Relaxed surfaces of YRh3 (R-3m)

Miller indices refer to the conventional cell with roughly a = 5.2 Å, c = 26.0 Å. A slab's termination, or an adsorbate's site, needn't be the most stable one. Unless it was free, the lattice is the bulk crystal's, which may come from another functional.

A (0001) slab (18 Rh and 6 Y atoms), relaxed in RPBE:
24
Lattice="5.2984 0 0 0 9.1771 0 0 0 24.1012" pbc="T T F"
Rh 0 9.127 7.704
Y 2.649 1.391 8.424
Y 0 6.239 8.483
Rh 1.333 3.828 9.849
Rh 3.965 3.828 9.849
Rh 0 1.535 9.875
Rh 2.649 6.126 9.872
Rh 1.329 8.415 9.938
Rh 3.97 8.415 9.938
Rh 0 3.08 11.984
Rh 2.649 4.622 12.033
Y 2.649 1.53 12.051
Y 0 6.118 12.051
Rh 2.649 7.614 12.068
Rh 0 9.156 12.117
Rh 0 1.524 14.227
Rh 1.329 3.821 14.163
Rh 3.97 3.821 14.163
Rh 2.649 6.11 14.229
Rh 1.333 8.408 14.252
Rh 3.965 8.408 14.252
Y 0 5.998 15.618
Y 2.649 1.668 15.677
Rh 0 3.109 16.397

A (0001) slab with H added as an adsorbate (1 H, 36 Rh and 12 Y atoms), relaxed in RPBE with the first 30 atoms held:
49
Lattice="5.2984 9.1771 0 -5.2984 9.1771 0 0 0 24.1012" pbc="T T F"
Rh 0 9.127 6.454
Rh 0 18.304 6.454
Y 0 6.239 7.233
Y -2.649 10.568 7.174
Y 2.649 10.568 7.174
Y 0 15.416 7.233
Rh 0 1.535 8.625
Rh -1.333 3.828 8.599
Rh 1.333 3.828 8.599
Rh -2.649 6.126 8.622
Rh 2.649 6.126 8.622
Rh 0 10.712 8.625
Rh -1.333 13.005 8.599
Rh 1.333 13.005 8.599
Rh -3.97 8.415 8.688
Rh -1.329 8.415 8.688
Rh 1.329 8.415 8.688
Rh 3.97 8.415 8.688
Rh 0 3.08 10.734
Rh 0 12.257 10.734
Rh -2.649 4.622 10.783
Rh 2.649 4.622 10.783
Y 0 6.118 10.801
Rh -2.649 7.614 10.818
Rh 2.649 7.614 10.818
Y -2.649 10.707 10.801
Y 2.649 10.707 10.801
Y 0 15.295 10.801
Rh 0 9.156 10.867
Rh 0 18.333 10.867
Rh -1.326 3.843 12.91
Rh 1.327 3.842 12.91
Rh -1.328 13.002 12.91
Rh 1.328 13.001 12.91
Rh -0.001 1.56 12.974
Rh -2.667 6.125 12.976
Rh 2.666 6.125 12.976
Rh -3.965 8.438 13.002
Rh -1.339 8.425 13
Rh 1.34 8.426 12.999
Rh 3.965 8.437 13.002
Rh -0.001 10.706 12.986
Y 0 6.001 14.423
Y -2.673 10.875 14.427
Y 2.672 10.874 14.427
Y 0 15.189 14.366
Rh 0 12.309 15.143
Rh 0.001 3.253 15.163
H 0.004 4.53 16.258

A (0001) slab with H added as an adsorbate (1 H, 36 Rh and 12 Y atoms), relaxed in RPBE with the first 30 atoms held:
49
Lattice="5.2984 9.1771 0 -5.2984 9.1771 0 0 0 24.1012" pbc="T T F"
Rh 0 9.127 6.454
Rh 0 18.304 6.454
Y 0 6.239 7.233
Y -2.649 10.568 7.174
Y 2.649 10.568 7.174
Y 0 15.416 7.233
Rh 0 1.535 8.625
Rh -1.333 3.828 8.599
Rh 1.333 3.828 8.599
Rh -2.649 6.126 8.622
Rh 2.649 6.126 8.622
Rh 0 10.712 8.625
Rh -1.333 13.005 8.599
Rh 1.333 13.005 8.599
Rh -3.97 8.415 8.688
Rh -1.329 8.415 8.688
Rh 1.329 8.415 8.688
Rh 3.97 8.415 8.688
Rh 0 3.08 10.734
Rh 0 12.257 10.734
Rh -2.649 4.622 10.783
Rh 2.649 4.622 10.783
Y 0 6.118 10.801
Rh -2.649 7.614 10.818
Rh 2.649 7.614 10.818
Y -2.649 10.707 10.801
Y 2.649 10.707 10.801
Y 0 15.295 10.801
Rh 0 9.156 10.867
Rh 0 18.333 10.867
Rh -1.328 3.811 12.91
Rh 1.327 3.818 12.907
Rh -1.327 12.995 12.907
Rh 1.328 12.988 12.91
Rh -0.008 1.53 12.973
Rh -2.649 6.092 12.992
Rh 2.649 6.112 12.976
Rh -3.981 8.421 13.017
Rh -1.317 8.421 13.017
Rh 1.338 8.412 12.995
Rh 3.96 8.412 12.995
Rh 0.008 10.707 12.973
H -2.649 7.59 14.111
Y 0.014 5.986 14.357
Y 2.649 10.837 14.426
Y -2.649 10.862 14.417
Y -0.014 15.163 14.357
Rh 0.003 3.114 15.149
Rh -0.003 12.291 15.149

A (0001) slab with H added as an adsorbate (1 H, 36 Rh and 12 Y atoms), relaxed in RPBE with the first 30 atoms held:
49
Lattice="5.2984 9.1771 0 -5.2984 9.1771 0 0 0 24.1012" pbc="T T F"
Rh 0 9.127 6.454
Rh 0 18.304 6.454
Y 0 6.239 7.233
Y -2.649 10.568 7.174
Y 2.649 10.568 7.174
Y 0 15.416 7.233
Rh 0 1.535 8.625
Rh -1.333 3.828 8.599
Rh 1.333 3.828 8.599
Rh -2.649 6.126 8.622
Rh 2.649 6.126 8.622
Rh 0 10.712 8.625
Rh -1.333 13.005 8.599
Rh 1.333 13.005 8.599
Rh -3.97 8.415 8.688
Rh -1.329 8.415 8.688
Rh 1.329 8.415 8.688
Rh 3.97 8.415 8.688
Rh 0 3.08 10.734
Rh 0 12.257 10.734
Rh -2.649 4.622 10.783
Rh 2.649 4.622 10.783
Y 0 6.118 10.801
Rh -2.649 7.614 10.818
Rh 2.649 7.614 10.818
Y -2.649 10.707 10.801
Y 2.649 10.707 10.801
Y 0 15.295 10.801
Rh 0 9.156 10.867
Rh 0 18.333 10.867
Rh 0 1.543 12.941
Rh -1.322 3.845 12.913
Rh 1.322 3.845 12.913
Rh -1.34 12.978 12.923
Rh 1.34 12.978 12.923
Rh -2.668 6.115 12.981
Rh 2.668 6.115 12.981
Rh -3.967 8.417 12.994
Rh -1.335 8.408 13.003
Rh 1.335 8.408 13.003
Rh 3.967 8.417 12.994
Rh 0 10.695 12.998
Y 0 6.048 14.342
Y 0 15.172 14.366
Y -2.757 10.834 14.48
Y 2.757 10.834 14.48
Rh 0 12.282 15.128
Rh 0 2.92 15.159
H 0 1.816 16.365

A (0001) slab with CH3 added as an adsorbate (1 C, 3 H, 36 Rh and 12 Y atoms), relaxed in RPBE with the first 30 atoms held:
52
Lattice="5.2984 9.1771 0 -5.2984 9.1771 0 0 0 24.1012" pbc="T T F"
Rh 0 9.127 6.454
Rh 0 18.304 6.454
Y 0 6.239 7.233
Y -2.649 10.568 7.174
Y 2.649 10.568 7.174
Y 0 15.416 7.233
Rh 0 1.535 8.625
Rh -1.333 3.828 8.599
Rh 1.333 3.828 8.599
Rh -2.649 6.126 8.622
Rh 2.649 6.126 8.622
Rh 0 10.712 8.625
Rh -1.333 13.005 8.599
Rh 1.333 13.005 8.599
Rh -3.97 8.415 8.688
Rh -1.329 8.415 8.688
Rh 1.329 8.415 8.688
Rh 3.97 8.415 8.688
Rh 0 3.08 10.734
Rh 0 12.257 10.734
Rh -2.649 4.622 10.783
Rh 2.649 4.622 10.783
Y 0 6.118 10.801
Rh -2.649 7.614 10.818
Rh 2.649 7.614 10.818
Y -2.649 10.707 10.801
Y 2.649 10.707 10.801
Y 0 15.295 10.801
Rh 0 9.156 10.867
Rh 0 18.333 10.867
Rh -1.312 3.82 12.923
Rh 1.349 3.81 12.907
Rh -1.305 12.989 12.908
Rh 1.339 12.995 12.915
Rh 0.015 1.523 12.982
Rh -2.636 6.11 12.975
Rh 2.673 6.104 12.978
Rh -3.967 8.401 13.003
Rh -1.333 8.414 12.998
Rh 1.335 8.392 13.001
Rh 3.972 8.405 13.001
Rh 0.015 10.697 12.975
Y 0.021 6.003 14.36
Y -2.602 10.854 14.425
Y 0.01 15.14 14.364
Y 2.633 10.833 14.483
Rh 0.064 3.126 15.139
Rh 0.137 12.201 15.177
C 1.37 11.487 16.747
H 2.422 11.865 16.811
H 1.397 10.382 16.88
H 0.894 11.877 17.665

A (0001) slab with CH3 added as an adsorbate (1 C, 3 H, 36 Rh and 12 Y atoms), relaxed in RPBE with the first 30 atoms held:
52
Lattice="5.2984 9.1771 0 -5.2984 9.1771 0 0 0 24.1012" pbc="T T F"
Rh 0 9.127 6.454
Rh 0 18.304 6.454
Y 0 6.239 7.233
Y -2.649 10.568 7.174
Y 2.649 10.568 7.174
Y 0 15.416 7.233
Rh 0 1.535 8.625
Rh -1.333 3.828 8.599
Rh 1.333 3.828 8.599
Rh -2.649 6.126 8.622
Rh 2.649 6.126 8.622
Rh 0 10.712 8.625
Rh -1.333 13.005 8.599
Rh 1.333 13.005 8.599
Rh -3.97 8.415 8.688
Rh -1.329 8.415 8.688
Rh 1.329 8.415 8.688
Rh 3.97 8.415 8.688
Rh 0 3.08 10.734
Rh 0 12.257 10.734
Rh -2.649 4.622 10.783
Rh 2.649 4.622 10.783
Y 0 6.118 10.801
Rh -2.649 7.614 10.818
Rh 2.649 7.614 10.818
Y -2.649 10.707 10.801
Y 2.649 10.707 10.801
Y 0 15.295 10.801
Rh 0 9.156 10.867
Rh 0 18.333 10.867
Rh -1.337 3.809 12.918
Rh 1.337 3.809 12.918
Rh -1.326 12.996 12.912
Rh 1.326 12.996 12.912
Rh 0 1.522 12.986
Rh -2.646 6.109 12.982
Rh 2.646 6.109 12.982
Rh -3.967 8.406 13.003
Rh -1.334 8.409 12.996
Rh 1.334 8.409 12.996
Rh 3.967 8.406 13.003
Rh 0 10.701 12.983
Y 0 5.996 14.363
Y -2.594 10.845 14.45
Y 2.594 10.845 14.45
Y 0 15.159 14.359
Rh 0 3.108 15.136
Rh 0 12.167 15.193
H 0 10.205 17.143
C 0 11.307 17.099
H -0.888 11.67 17.65
H 0.888 11.67 17.65
